Relaxed point defects in CsTiLiAs2 (I-4m2)

Each is one defect in a periodic cell, named by the atoms that it adds and removes. Nearby atoms may have rearranged, and its site needn't be the most stable one. Unless it was free, the lattice is the bulk crystal's, which may come from another functional.

One As vacancy (As19Cs10Li10Ti10, charge +3), loosely relaxed in r2SCAN+rVV10:
49
Lattice="2.1177 -6.3531 7.4121 2.1177 -6.3531 -7.4121 12.7061 4.2354 0" pbc="T T T"
Cs 14.831 -2.155 -7.257
As 12.664 -4.463 -4.956
As 8.467 -4.253 -4.997
As 4.284 -4.071 -4.976
Li 4.082 -6.354 -3.903
Li 12.857 -2.158 -3.912
Li 8.375 -6.371 -3.7
Ti 10.538 -4.317 -3.657
Li 8.553 -2.112 -3.732
Ti 6.401 -4.179 -3.649
Li 4.367 -2.057 -3.276
Li 12.585 -6.395 -3.161
As 6.205 -6.351 -2.47
As 10.726 -2.134 -2.487
As 6.529 -2.08 -2.282
As 10.395 -6.387 -2.249
As 14.848 -6.443 -2.172
As 2.087 -2.019 -2.247
Cs 12.797 -0.098 -0.374
Cs 4.156 -8.352 -0.339
Cs 8.471 -8.496 -0.001
Cs 4.271 -4.198 0.029
Cs 8.465 0.009 -0.021
Cs 12.662 -8.578 0.073
Cs 8.461 -4.228 0.057
Cs 12.66 -4.229 0.06
Cs 4.286 0.068 0.052
As 10.609 -6.369 2.346
As 6.257 -6.592 2.403
As 14.904 -6.204 2.426
As 6.34 -2.097 2.36
As 14.778 -2.048 2.439
As 10.698 -1.82 2.445
As 2.041 -2.311 2.453
Ti 4.32 -9.365 2.966
Ti 12.633 0.783 2.973
Li 10.587 -4.177 3.548
Li 6.373 -4.284 3.559
Ti 8.516 -6.405 3.685
Ti 12.711 -6.337 3.662
Ti 4.227 -2.158 3.67
Ti 8.431 -2.044 3.7
Ti 4.24 -6.306 3.761
Ti 12.685 -2.152 3.824
Li 14.709 -4.133 3.919
Li 2.22 -4.319 4.054
As 8.481 -4.229 4.875
As 12.598 -4.284 5.073
As 4.376 -4.217 5.083

One As vacancy (As19Cs10Li10Ti10, charge +4, atomic moments summing to 0.4 μB), loosely relaxed in r2SCAN+rVV10:
49
Lattice="2.1177 -6.3531 7.4121 2.1177 -6.3531 -7.4121 12.7061 4.2354 0" pbc="T T T"
Cs 2.127 -6.38 -7.232
As 8.469 -4.251 -5.021
As 12.659 -4.566 -4.929
As 4.304 -3.987 -4.928
Li 4.06 -6.344 -3.995
Li 12.899 -2.173 -4.013
Li 8.352 -6.383 -3.75
Li 8.587 -2.11 -3.756
Ti 10.517 -4.354 -3.662
Ti 6.431 -4.152 -3.648
Li 12.562 -6.399 -3.072
Li 4.377 -2.058 -3.129
As 10.782 -2.149 -2.567
As 6.175 -6.36 -2.54
As 6.587 -2.07 -2.262
As 10.34 -6.404 -2.239
As 2.073 -1.957 -2.215
As 14.823 -6.473 -2.123
Cs 4.117 -8.322 -0.387
Cs 12.826 -0.119 -0.427
Cs 8.474 -8.493 -0.004
Cs 4.275 -4.22 0.003
Cs 8.466 0.011 -0.041
Cs 12.634 -8.6 0.082
Cs 8.47 -4.233 0.067
Cs 12.658 -4.21 0.05
Cs 4.31 0.092 0.064
As 10.613 -6.368 2.336
As 6.334 -2.118 2.332
As 6.192 -6.691 2.418
As 14.965 -6.138 2.47
As 2.013 -2.385 2.49
As 14.743 -1.989 2.469
As 10.716 -1.751 2.455
Ti 4.376 -9.188 2.943
Ti 12.62 0.642 2.975
Li 6.373 -4.313 3.502
Li 10.58 -4.173 3.502
Ti 12.735 -6.323 3.622
Ti 8.52 -6.437 3.661
Ti 4.236 -2.18 3.653
Ti 8.412 -2.039 3.687
Ti 4.224 -6.251 3.804
Ti 12.665 -2.177 3.876
Li 14.711 -4.121 3.973
Li 2.209 -4.297 4.169
As 8.475 -4.247 4.815
As 12.569 -4.313 5.083
As 4.417 -4.185 5.117

One Li vacancy (As20Cs10Li9Ti10, charge -1), relaxed in r2SCAN+rVV10:
49
Lattice="2.1177 -6.3531 7.4121 2.1177 -6.3531 -7.4121 12.7061 4.2354 0" pbc="T T T"
As 4.233 -4.215 -5.052
As 12.707 -4.269 -5.018
As 8.469 -4.243 -5.039
Li 4.232 -6.366 -3.789
Li 8.451 -6.369 -3.711
Ti 14.879 -4.292 -3.706
Ti 2.117 -4.234 -3.705
Ti 6.341 -4.237 -3.712
Ti 10.59 -4.249 -3.709
Li 8.472 -2.119 -3.717
Li 12.722 -2.14 -3.715
Ti 10.601 0.001 -3.711
Li 12.717 -6.359 -3.637
As 2.143 -6.356 -2.4
As 6.324 -6.354 -2.401
As 10.57 -6.355 -2.361
As 2.096 -2.11 -2.399
As 6.351 -2.113 -2.383
As 10.594 -2.123 -2.382
As 14.884 -6.354 -2.348
Cs 8.446 -8.47 -0.015
Cs 12.731 -8.467 -0.016
Cs 4.226 -8.449 0
Cs 4.225 -4.233 -0.002
Cs 8.463 -4.232 0.002
Cs 12.73 -4.219 -0.006
Cs 4.209 -0.015 -0.003
Cs 8.477 -0.002 0.002
Cs 12.712 0.001 -0.004
Cs 12.711 4.216 0.001
As 14.827 -6.375 2.358
As 2.121 -6.292 2.35
As 6.351 -6.32 2.396
As 10.591 -6.348 2.373
As 2.121 -2.187 2.356
As 6.348 -2.145 2.396
As 10.593 -2.095 2.394
Li 14.829 -4.227 3.624
Li 6.339 -8.449 3.699
Ti 4.178 -6.294 3.707
Ti 8.469 -6.34 3.704
Li 10.611 -4.221 3.701
Ti 4.179 -2.176 3.709
Ti 8.47 -2.117 3.701
Ti 12.764 -2.062 3.706
Li 6.345 -4.233 3.778
As 12.74 -4.235 5.012
As 4.182 -4.235 5.069
As 8.494 -4.232 5.05

One Ti vacancy (As20Cs10Li10Ti9, charge -4), loosely relaxed in r2SCAN+rVV10:
49
Lattice="2.1177 -6.3531 7.4121 2.1177 -6.3531 -7.4121 12.7061 4.2354 0" pbc="T T T"
Cs 2.117 -6.205 -7.255
As 4.58 -4.222 -5.211
As 8.593 -4.217 -5.057
As 12.732 -4.212 -5.043
Ti 6.404 -4.225 -3.77
Ti 6.325 -8.405 -3.729
Li 8.503 -6.335 -3.711
Li 4.115 -6.218 -3.696
Ti 10.664 -4.202 -3.701
Li 4.087 -2.246 -3.68
Li 8.473 -2.119 -3.671
Li 12.86 -1.991 -3.682
Ti 14.85 -4.281 -3.633
As 14.838 -6.474 -2.375
As 10.626 -6.37 -2.393
As 6.355 -6.344 -2.367
As 6.324 -2.11 -2.354
As 10.622 -2.129 -2.353
As 14.855 -2.47 -2.154
As 2.092 -1.771 -2.152
Cs 4.12 -4.265 -0.107
Cs 12.822 0.026 -0.108
Cs 12.691 -8.511 -0.034
Cs 8.487 -8.43 -0.032
Cs 8.435 -4.251 -0.026
Cs 12.621 -4.27 -0.002
Cs 4.323 0.032 0.001
Cs 8.513 0.013 -0.026
Cs 4.233 -8.623 0.164
As 14.477 -6.369 2.199
As 6.369 -2.092 2.336
As 10.574 -2.149 2.335
As 6.329 -6.377 2.375
As 10.47 -6.373 2.357
As 14.814 -2.161 2.366
As 2.133 -2.08 2.363
Ti 12.656 -6.367 3.647
Ti 8.397 -6.387 3.713
Li 14.948 -4.377 3.717
Li 10.56 -4.256 3.703
Li 2.12 -4.237 3.652
Li 6.325 -4.21 3.658
Ti 12.735 -2.185 3.68
Ti 8.471 -2.117 3.671
Li 10.619 -0.028 3.653
Ti 4.211 -6.309 3.786
As 8.439 -4.217 5.021
As 12.71 -4.244 5.044
As 4.224 -4.115 5.041

One Ti vacancy (As20Cs10Li10Ti9, charge -3, atomic moments summing to 0.5 μB), loosely relaxed in r2SCAN+rVV10:
49
Lattice="2.1177 -6.3531 7.4121 2.1177 -6.3531 -7.4121 12.7061 4.2354 0" pbc="T T T"
As 4.595 -4.217 -5.239
As 8.61 -4.206 -5.041
As 12.752 -4.181 -5.043
Ti 6.423 -4.222 -3.764
Ti 6.314 -8.381 -3.739
Li 8.507 -6.323 -3.694
Li 4.07 -6.162 -3.683
Ti 10.68 -4.19 -3.694
Li 4.041 -2.296 -3.663
Li 12.904 -1.947 -3.658
Ti 14.856 -4.281 -3.634
Li 8.474 -2.12 -3.642
As 14.861 -6.484 -2.416
As 10.637 -6.364 -2.405
As 6.332 -6.322 -2.362
As 6.308 -2.13 -2.344
As 10.638 -2.108 -2.339
As 14.854 -2.484 -2.11
As 2.095 -1.749 -2.115
Cs 12.685 -8.516 -0.061
Cs 8.495 -8.424 -0.061
Cs 4.124 -4.256 -0.075
Cs 12.817 0.023 -0.072
Cs 8.435 -4.257 -0.013
Cs 12.602 -4.294 -0.008
Cs 4.346 0.049 -0.006
Cs 8.509 0.016 -0.011
Cs 4.222 -12.545 0.133
Cs 4.247 -8.634 0.139
As 14.465 -6.376 2.182
As 10.582 -2.165 2.346
As 6.36 -2.078 2.346
As 6.306 -6.41 2.369
As 10.453 -6.384 2.375
As 14.832 -2.211 2.356
As 2.113 -2.027 2.354
Li 2.118 -4.236 3.577
Li 6.314 -4.212 3.639
Li 10.631 -0.028 3.634
Ti 8.38 -6.4 3.719
Ti 12.637 -6.369 3.655
Li 14.995 -4.429 3.731
Li 10.556 -4.267 3.724
Ti 12.746 -2.21 3.67
Ti 8.471 -2.119 3.67
Ti 4.205 -6.305 3.778
As 8.427 -4.226 5.009
As 4.201 -4.106 5.001
As 12.733 -4.267 5.053

One interstitial As atom (As21Cs10Li10Ti10, charge +1), loosely relaxed in r2SCAN+rVV10:
51
Lattice="2.1177 -6.3531 7.4121 2.1177 -6.3531 -7.4121 12.7061 4.2354 0" pbc="T T T"
As 4.267 -4.27 -5.181
As 8.411 -4.25 -5.063
As 12.513 -4.329 -4.866
Li 4.261 -6.437 -3.945
Ti 2.174 -4.287 -3.864
Li 8.349 -6.353 -3.757
Ti 14.853 -4.465 -3.752
Li 8.427 -2.065 -3.808
Ti 6.297 -4.245 -3.732
Li 12.715 -2.151 -3.7
Ti 10.362 -4.26 -3.569
Li 12.594 -6.353 -3.125
As 2.221 -6.473 -2.599
As 2.214 -2.109 -2.594
As 6.318 -2.088 -2.467
As 6.27 -6.366 -2.433
As 10.537 -2.083 -2.425
As 10.332 -6.33 -2.204
As 14.92 -6.371 -2.119
Cs 13.155 -0.026 -0.671
Cs 4.279 -4.234 -0.087
Cs 4.214 -0.063 -0.052
Cs 8.387 -8.478 0.037
Cs 12.673 -8.52 0.05
Cs 4.24 -8.424 -0.009
Cs 8.369 -4.145 0.029
Cs 12.692 -4.122 0.032
Cs 8.442 0.003 -0.042
Cs 12.748 4.1 0.002
As 11.51 -0.012 1.93
As 14.814 -6.395 2.337
As 2.099 -6.257 2.339
As 6.374 -6.283 2.292
As 2.14 -2.288 2.328
As 10.569 -6.247 2.359
As 6.305 -2.11 2.368
As 10.407 -2.063 2.557
Li 6.391 -8.457 3.488
Ti 4.256 -6.318 3.618
Li 14.847 -4.202 3.558
Ti 8.443 -6.309 3.668
Ti 12.692 -6.297 3.654
Li 6.331 -4.233 3.673
Ti 4.201 -2.167 3.714
Ti 12.725 -1.95 3.709
Li 2.16 -4.27 3.826
Li 10.589 -4.198 3.843
Ti 8.255 -2.065 3.864
As 12.773 -4.165 4.96
As 4.272 -4.27 5.059
As 8.407 -4.214 5.056

One interstitial As atom (As21Cs10Li10Ti10, charge +3), loosely relaxed in r2SCAN+rVV10:
51
Lattice="2.1177 -6.3531 7.4121 2.1177 -6.3531 -7.4121 12.7061 4.2354 0" pbc="T T T"
As 4.255 -4.3 -5.093
As 8.519 -4.187 -5.081
As 12.769 -4.31 -4.91
Li 8.462 -6.328 -3.802
Ti 2.16 -4.282 -3.756
Ti 6.346 -4.256 -3.77
Li 8.441 -2.054 -3.796
Li 4.29 -6.368 -3.728
Ti 10.51 -4.078 -3.654
Ti 15.025 -4.294 -3.598
Li 12.724 -2.118 -3.566
Li 12.909 -6.348 -3.065
As 2.141 -2.157 -2.467
As 6.308 -2.116 -2.535
As 2.188 -6.395 -2.392
As 6.4 -6.345 -2.407
As 10.541 -6.326 -2.415
As 10.54 -2.042 -2.366
As 15.128 -6.361 -2.213
Cs 8.258 0.012 -0.514
Cs 4.24 -4.235 -0.067
Cs 4.222 -0.047 -0.065
Cs 12.754 0.04 -0.068
Cs 12.777 -8.552 -0.009
Cs 4.34 -8.472 0.026
Cs 8.451 -8.526 -0.021
Cs 8.41 -4.187 -0.035
Cs 12.778 -4.163 0.043
Cs 0.119 -0.083 0.01
As 14.856 -6.459 2.339
As 6.329 -6.369 2.258
As 2.156 -6.332 2.328
As 10.59 -6.306 2.278
As 6.389 -2.11 2.296
As 2.175 -2.132 2.372
As 10.643 -1.959 2.466
As 9.16 0.046 2.488
Ti 8.418 -6.378 3.545
Li 6.327 -4.266 3.539
Li 6.333 -8.502 3.555
Ti 12.717 -6.34 3.576
Li 14.872 -4.279 3.572
Li 2.255 -4.238 3.634
Ti 4.27 -6.377 3.674
Li 10.574 -4.214 3.669
Ti 8.377 -2.207 3.72
Ti 4.285 -2.112 3.704
Ti 12.906 -2.044 3.779
As 8.401 -4.266 4.934
As 12.741 -4.225 4.9
As 4.315 -4.246 4.974

One interstitial As atom (As21Cs10Li10Ti10, charge -1, atomic moments summing to 1.7 μB), relaxed in r2SCAN+rVV10:
51
Lattice="2.1177 -6.3531 7.4121 2.1177 -6.3531 -7.4121 12.7061 4.2354 0" pbc="T T T"
As 4.187 -4.297 -5.096
As 8.418 -4.343 -5.019
As 12.878 -4.319 -4.898
Li 8.414 -2.169 -3.809
Li 4.211 -6.356 -3.72
Ti 10.551 -4.442 -3.679
Ti 2.093 -4.277 -3.719
Ti 6.273 -4.278 -3.733
Ti 6.313 -8.438 -3.643
Li 12.698 -2.172 -3.649
Li 8.374 -6.332 -3.549
Ti 14.968 -4.288 -3.527
Li 12.79 -6.36 -3.178
As 10.537 -2.181 -2.468
As 6.219 -2.123 -2.52
As 2.108 -2.137 -2.434
As 2.135 -6.326 -2.314
As 6.262 -6.316 -2.287
As 14.994 -6.379 -2.158
As 10.452 -6.346 -2.043
Cs 8.138 -0.007 -0.8
Cs 8.427 -8.529 0.009
Cs 4.188 -4.174 -0.007
Cs 12.696 -4.182 0.035
Cs 8.396 -4.079 0.041
Cs 0.068 -0.102 0.028
Cs 4.21 -0.025 -0.035
Cs 12.67 0.002 0.005
Cs 12.693 -8.62 0.062
Cs 4.257 -8.464 0.051
As 9.376 0.042 2.034
As 14.823 -6.439 2.327
As 2.156 -6.324 2.348
As 6.295 -6.303 2.283
As 10.548 -6.329 2.352
As 2.152 -2.125 2.384
As 6.281 -1.976 2.399
As 10.745 -1.994 2.475
Li 6.28 -8.478 3.536
Ti 12.709 -6.405 3.636
Ti 8.388 -6.304 3.601
Li 14.838 -4.271 3.585
Li 6.294 -4.157 3.59
Ti 4.227 -6.335 3.705
Li 2.173 -4.236 3.702
Li 10.573 -4.178 3.68
Ti 8.422 -1.879 3.699
Ti 12.851 -2.085 3.843
As 8.38 -4.127 4.864
As 12.75 -4.304 4.995
As 4.256 -4.238 5.059

One interstitial As atom (As21Cs10Li10Ti10, charge +2, atomic moments summing to 0.6 μB), loosely relaxed in r2SCAN+rVV10:
51
Lattice="2.1177 -6.3531 7.4121 2.1177 -6.3531 -7.4121 12.7061 4.2354 0" pbc="T T T"
As 4.266 -4.26 -5.181
As 8.411 -4.245 -5.062
As 12.54 -4.353 -4.869
Li 4.265 -6.415 -3.95
Ti 2.183 -4.269 -3.869
Li 8.337 -6.349 -3.766
Li 8.422 -2.061 -3.814
Ti 14.89 -4.405 -3.725
Ti 6.295 -4.235 -3.732
Li 12.714 -2.151 -3.723
Ti 10.347 -4.266 -3.581
Li 12.593 -6.358 -3.077
As 2.215 -6.453 -2.586
As 2.209 -2.117 -2.591
As 6.315 -2.087 -2.47
As 6.264 -6.359 -2.433
As 10.543 -2.091 -2.448
As 14.933 -6.375 -2.164
As 10.322 -6.328 -2.21
Cs 13.109 -0.026 -0.669
Cs 4.261 -4.234 -0.077
Cs 4.22 -0.06 -0.057
Cs 8.418 -0.004 -0.065
Cs 8.383 -8.472 0.032
Cs 12.66 -8.515 0.044
Cs 4.248 -8.422 -0.005
Cs 8.363 -4.155 0.02
Cs 12.683 -4.13 0.028
Cs 0.065 -0.12 0
As 11.564 -0.019 2.044
As 14.819 -6.401 2.325
As 6.361 -6.285 2.295
As 2.129 -2.267 2.335
As 2.095 -6.284 2.351
As 10.569 -6.243 2.357
As 6.296 -2.107 2.368
As 10.429 -2.051 2.561
Li 6.389 -8.454 3.486
Ti 4.261 -6.32 3.629
Ti 12.696 -6.312 3.631
Li 14.852 -4.222 3.564
Ti 8.437 -6.31 3.661
Li 6.326 -4.232 3.662
Ti 4.203 -2.158 3.723
Ti 12.758 -2.022 3.736
Li 2.165 -4.273 3.801
Li 10.586 -4.207 3.834
Ti 8.236 -2.059 3.853
As 8.407 -4.204 5.037
As 12.768 -4.19 4.977
As 4.271 -4.265 5.05

One interstitial As atom (As21Cs10Li10Ti10, charge -2, atomic moments summing to 0.8 μB), loosely relaxed in r2SCAN+rVV10:
51
Lattice="2.1177 -6.3531 7.4121 2.1177 -6.3531 -7.4121 12.7061 4.2354 0" pbc="T T T"
As 4.2 -4.294 -5.074
As 8.375 -4.344 -5
As 12.841 -4.328 -4.953
Li 8.461 -2.179 -3.799
Li 12.741 -2.171 -3.756
Li 4.212 -6.362 -3.687
Ti 2.113 -4.266 -3.715
Ti 6.285 -4.285 -3.677
Ti 6.299 -8.442 -3.605
Ti 10.611 -4.446 -3.65
Ti 14.889 -4.268 -3.593
Li 12.762 -6.363 -3.428
Li 8.42 -6.344 -3.444
As 6.27 -2.105 -2.476
As 10.618 -2.135 -2.512
As 2.121 -2.117 -2.429
As 2.115 -6.328 -2.319
As 14.909 -6.379 -2.219
As 6.276 -6.33 -2.23
As 10.587 -6.351 -1.958
Cs 8.455 -0.006 -0.868
Cs 8.457 -8.551 0.043
Cs 4.242 -8.469 0.042
Cs 4.195 -4.157 0.011
Cs 12.723 -4.159 0.046
Cs 0.042 -0.08 0.015
Cs 4.26 -0.021 -0.016
Cs 12.676 0.009 -0.012
Cs 12.736 -8.664 0.078
Cs 8.439 -4.05 0.073
As 8.488 -0.006 2.187
As 10.589 -6.35 2.33
As 14.862 -6.397 2.291
As 2.152 -6.292 2.342
As 6.315 -6.308 2.289
As 2.121 -2.12 2.4
As 6.229 -2.025 2.44
As 10.687 -2.006 2.414
Li 6.311 -8.473 3.561
Ti 12.752 -6.371 3.598
Ti 8.425 -6.334 3.6
Li 6.324 -4.18 3.647
Li 10.596 -4.172 3.619
Li 14.865 -4.233 3.566
Ti 4.241 -6.322 3.697
Li 2.147 -4.229 3.732
Ti 12.776 -2.067 3.74
Ti 8.449 -1.91 3.766
As 8.437 -4.218 4.907
As 12.786 -4.246 4.942
As 4.248 -4.258 5.091

One interstitial Cs atom (As20Cs11Li10Ti10, charge +1), loosely relaxed in r2SCAN+rVV10:
51
Lattice="2.1177 -6.3531 7.4121 2.1177 -6.3531 -7.4121 12.7061 4.2354 0" pbc="T T T"
Cs 14.759 -2.138 -7.396
As 4.243 -4.28 -5.127
As 8.465 -4.2 -5.01
As 12.722 -4.113 -4.791
Ti 2.166 -4.264 -3.769
Ti 6.333 -4.251 -3.752
Li 4.286 -6.341 -3.735
Li 8.46 -6.338 -3.702
Li 8.433 -2.079 -3.709
Ti 6.354 -8.473 -3.642
Ti 10.552 -4.228 -3.642
Ti 14.882 -4.237 -3.617
Li 12.709 -6.355 -3.541
Li 12.73 -2.052 -3.467
As 2.214 -2.116 -2.502
As 6.261 -2.121 -2.502
As 2.251 -6.337 -2.362
As 6.368 -6.33 -2.373
As 10.519 -2.105 -2.355
As 14.879 -6.364 -2.317
As 10.542 -6.343 -2.314
Cs 4.252 -8.488 0.007
Cs 8.457 -8.458 0.008
Cs 12.684 -8.467 0.031
Cs 4.593 -4.208 -0.026
Cs 8.533 -4.217 0.017
Cs 12.728 -4.243 0.029
Cs 7.356 -0.068 -0.014
Cs 3.87 -0.029 -0.029
Cs 13.816 0.059 -0.023
Cs 10.56 0.005 0.262
As 6.35 -6.314 2.287
As 14.83 -6.407 2.393
As 10.588 -6.303 2.395
As 14.836 -2.158 2.397
As 2.148 -2.104 2.439
As 6.326 -2.137 2.442
As 10.576 -2.242 2.617
Li 6.355 -8.473 3.489
Ti 8.427 -6.327 3.641
Ti 12.709 -6.355 3.696
Ti 4.256 -6.341 3.659
Li 2.133 -4.256 3.705
Li 6.307 -4.253 3.682
Li 14.869 -4.278 3.699
Ti 8.417 -2.118 3.796
Ti 12.745 -2.127 3.766
Li 10.572 -4.303 3.946
As 4.223 -4.262 5.039
As 8.347 -4.253 5.05
As 12.786 -4.249 5.055

One interstitial Li atom (As20Cs10Li11Ti10, charge +1), loosely relaxed in r2SCAN+rVV10:
51
Lattice="2.1177 -6.3531 7.4121 2.1177 -6.3531 -7.4121 12.7061 4.2354 0" pbc="T T T"
As 4.249 -4.277 -5.052
As 8.575 -4.344 -4.992
As 12.619 -4.332 -4.984
Li 8.496 -2.133 -3.781
Li 12.7 -2.12 -3.775
Ti 6.36 -8.447 -3.705
Li 4.217 -6.368 -3.705
Ti 6.36 -4.291 -3.732
Ti 14.819 -4.259 -3.708
Ti 2.12 -4.242 -3.734
Li 8.45 -6.359 -3.495
Li 12.732 -6.352 -3.488
Ti 10.594 -4.169 -3.543
As 6.355 -2.154 -2.465
As 2.12 -2.116 -2.422
As 14.798 -2.13 -2.414
As 10.611 -2.018 -2.367
As 6.302 -6.36 -2.332
As 10.59 -6.355 -2.286
As 14.884 -6.344 -2.328
Cs 8.468 0 -0.401
Cs 4.235 -8.471 -0.005
Cs 8.456 -8.521 0.024
Cs 12.739 -8.519 0.035
Cs 4.214 -4.215 -0.017
Cs 8.44 -4.186 0.034
Cs 12.719 -4.187 0.025
Cs 0.019 -0.021 -0.016
Cs 4.232 -0.037 -0.022
Cs 12.707 0.038 -0.02
As 6.338 -6.359 2.324
As 10.588 -6.352 2.34
As 14.844 -6.351 2.325
As 2.121 -2.118 2.388
As 14.807 -2.081 2.359
As 6.44 -2.023 2.423
As 10.491 -2.012 2.425
Li 8.482 0 2.353
Li 6.346 -8.492 3.643
Ti 8.45 -6.39 3.634
Ti 12.728 -6.316 3.628
Li 6.362 -4.236 3.633
Li 10.567 -4.221 3.637
Li 14.834 -4.219 3.644
Ti 4.234 -6.348 3.672
Li 2.14 -4.223 3.704
Ti 12.702 -2.062 3.689
Ti 8.464 -2.186 3.864
As 8.45 -4.331 5.044
As 4.266 -4.224 4.994
As 12.711 -4.2 4.95

One interstitial Ti atom (As20Cs10Li10Ti11, charge +4), loosely relaxed in r2SCAN+rVV10:
51
Lattice="2.1177 -6.3531 7.4121 2.1177 -6.3531 -7.4121 12.7061 4.2354 0" pbc="T T T"
As 4.252 -4.322 -5.053
As 12.499 -4.552 -4.922
As 8.71 -4.542 -4.911
Li 8.53 -2.156 -3.863
Li 12.68 -2.149 -3.896
Ti 2.099 -4.252 -3.763
Ti 6.334 -8.393 -3.715
Li 4.167 -6.385 -3.699
Ti 6.317 -4.361 -3.747
Ti 14.842 -4.304 -3.709
Ti 10.612 -4.117 -3.328
Li 8.42 -6.352 -3.168
Li 12.764 -6.365 -3.172
As 6.374 -2.211 -2.561
As 14.733 -2.178 -2.478
As 2.117 -2.115 -2.481
As 10.638 -1.929 -2.403
As 6.208 -6.368 -2.276
As 14.976 -6.337 -2.282
As 10.593 -6.354 -2.19
Cs 8.475 -0.003 -0.58
Cs 4.151 -4.219 -0.057
Cs 4.22 -0.073 -0.084
Cs 12.717 0.074 -0.08
Cs 4.234 -8.472 0.009
Cs 8.394 -8.583 0.067
Cs 12.806 -8.593 0.079
Cs 8.373 -4.118 0.079
Cs 12.778 -4.129 0.067
As 6.325 -6.358 2.274
As 10.591 -6.352 2.287
As 14.855 -6.352 2.272
As 2.102 -6.267 2.353
As 2.116 -2.112 2.388
Ti 8.475 0.001 2.429
As 6.566 -1.806 2.488
As 10.351 -1.82 2.499
Ti 8.436 -6.446 3.542
Ti 12.745 -6.261 3.546
Li 6.381 -4.207 3.516
Li 6.336 -8.51 3.59
Ti 4.254 -6.337 3.648
Li 10.534 -4.198 3.558
Li 14.845 -4.198 3.581
Li 2.186 -4.199 3.699
Ti 12.746 -1.993 3.659
Ti 8.448 -2.242 4.082
As 4.326 -4.169 4.922
As 12.695 -4.14 4.851
As 8.426 -4.429 5.013
Cs 2.201 -6.369 7.351

One interstitial Ti atom (As20Cs10Li10Ti11, charge +3, atomic moments summing to 0.9 μB), loosely relaxed in r2SCAN+rVV10:
51
Lattice="2.1177 -6.3531 7.4121 2.1177 -6.3531 -7.4121 12.7061 4.2354 0" pbc="T T T"
As 4.249 -4.309 -5.059
As 8.652 -4.506 -4.928
As 12.541 -4.507 -4.932
Li 12.684 -2.151 -3.873
Ti 2.103 -4.248 -3.761
Li 8.522 -2.158 -3.846
Ti 6.346 -8.407 -3.718
Li 4.18 -6.378 -3.708
Ti 6.315 -4.335 -3.739
Ti 14.847 -4.284 -3.708
Ti 10.598 -4.151 -3.326
Li 8.413 -6.384 -3.24
Li 12.769 -6.385 -3.238
As 6.367 -2.194 -2.531
As 14.752 -2.161 -2.459
As 2.117 -2.115 -2.473
As 10.641 -1.934 -2.403
As 6.225 -6.361 -2.29
As 14.96 -6.333 -2.296
As 10.592 -6.391 -2.201
Cs 8.47 -0.043 -0.516
Cs 4.227 -0.067 -0.068
Cs 12.712 0.07 -0.067
Cs 4.236 -8.468 0.004
Cs 4.17 -4.211 -0.044
Cs 8.411 -8.574 0.053
Cs 12.787 -8.59 0.073
Cs 8.382 -4.137 0.077
Cs 12.763 -4.143 0.063
As 6.331 -6.357 2.286
As 10.59 -6.358 2.299
As 14.854 -6.355 2.28
As 2.102 -6.275 2.342
As 2.118 -2.109 2.381
As 6.535 -1.879 2.464
As 10.392 -1.879 2.466
Ti 8.477 0.154 2.457
Li 6.339 -8.502 3.595
Ti 8.442 -6.422 3.571
Ti 4.246 -6.337 3.644
Ti 12.739 -6.268 3.569
Li 6.38 -4.214 3.55
Li 10.545 -4.204 3.567
Li 14.841 -4.198 3.586
Li 2.174 -4.203 3.689
Ti 12.729 -2.007 3.657
Ti 8.46 -2.249 3.978
As 4.306 -4.186 4.934
As 12.698 -4.149 4.873
As 8.439 -4.404 5.041
Cs 2.19 -6.364 7.353

As in place of one Cs atom (As21Cs9Li10Ti10, charge +2), loosely relaxed in r2SCAN+rVV10:
50
Lattice="2.1177 -6.3531 7.4121 2.1177 -6.3531 -7.4121 12.7061 4.2354 0" pbc="T T T"
As 2.764 -6.34 -5.358
As 8.477 -4.265 -5.062
As 12.669 -4.33 -5.063
As 4.203 -4.334 -5.049
Li 12.63 -2.107 -3.9
Li 8.532 -6.373 -3.775
Li 8.476 -2.127 -3.776
Ti 6.467 -8.41 -3.726
Ti 14.703 -4.356 -3.722
Ti 6.458 -4.293 -3.682
Ti 10.578 -4.262 -3.691
Ti 1.988 -4.084 -3.712
Li 4.196 -2.133 -3.694
Li 4.357 -6.359 -3.356
As 14.748 -2.106 -2.629
As 6.345 -2.167 -2.46
As 10.581 -6.393 -2.398
As 14.808 -6.366 -2.399
As 2.064 -2.061 -2.386
As 10.59 -2.111 -2.436
As 6.503 -6.365 -2.31
Cs 4.247 -8.608 -0.058
Cs 4.157 0.038 -0.114
Cs 8.442 0.003 -0.076
Cs 12.618 0.136 -0.064
Cs 8.526 -8.533 -0.042
Cs 12.827 -8.499 -0.032
Cs 4.238 -4.207 -0.046
Cs 8.5 -4.224 -0.017
Cs 12.665 -4.231 -0.036
As 6.32 -6.429 2.321
As 10.571 -6.374 2.312
As 6.356 -2.098 2.289
As 10.573 -2.112 2.325
As 14.794 -2.064 2.286
As 2.077 -1.999 2.323
As 14.785 -6.234 2.351
Ti 8.463 -6.378 3.627
Ti 4.192 -6.326 3.619
Li 6.355 -4.258 3.556
Li 10.561 -4.245 3.608
Ti 12.656 -6.332 3.671
Li 2.085 -4.214 3.683
Li 14.771 -4.141 3.686
Ti 8.47 -2.141 3.662
Ti 12.676 -2.128 3.654
Li 10.55 -0.064 3.693
As 8.448 -4.268 4.94
As 4.241 -4.179 4.891
As 12.658 -4.225 4.962
